Relaxed crystal structures

FeNi5Al2 (Pbam), relaxed in r2SCAN:
{"group": "Pbam", "cell": {"a": 4.976, "b": 9.944, "c": 3.628}, "sites": [["Fe", "2a", 0, 0, 0], ["Ni", "2c", 0, 0.5, 0], ["Ni", "4g", 0.036, 0.2471, 0], ["Ni", "4h", 0.22, 0.8831, 0.5], ["Al", "4h", 0.2107, 0.6355, 0.5]]}

Fe3Ni12Ge (P4/mmm), relaxed in r2SCAN:
{"group": "P4/mmm", "cell": {"a": 3.52, "c": 14.085}, "sites": [["Fe", "1a", 0, 0, 0], ["Fe", "2g", 0, 0, 0.2488], ["Ni", "1c", 0.5, 0.5, 0], ["Ni", "1d", 0.5, 0.5, 0.5], ["Ni", "2h", 0.5, 0.5, 0.2493], ["Ni", "4i", 0, 0.5, 0.1244], ["Ni", "4i", 0, 0.5, 0.3727], ["Ge", "1b", 0, 0, 0.5]]}

Fe3Ni12Ge (Im-3m), relaxed in r2SCAN:
{"group": "Im-3m", "cell": {"a": 7.043}, "sites": [["Ge", "2a", 0, 0, 0], ["Fe", "6b", 0, 0.5, 0.5], ["Ni", "24h", 0, 0.2514, 0.2514]]}
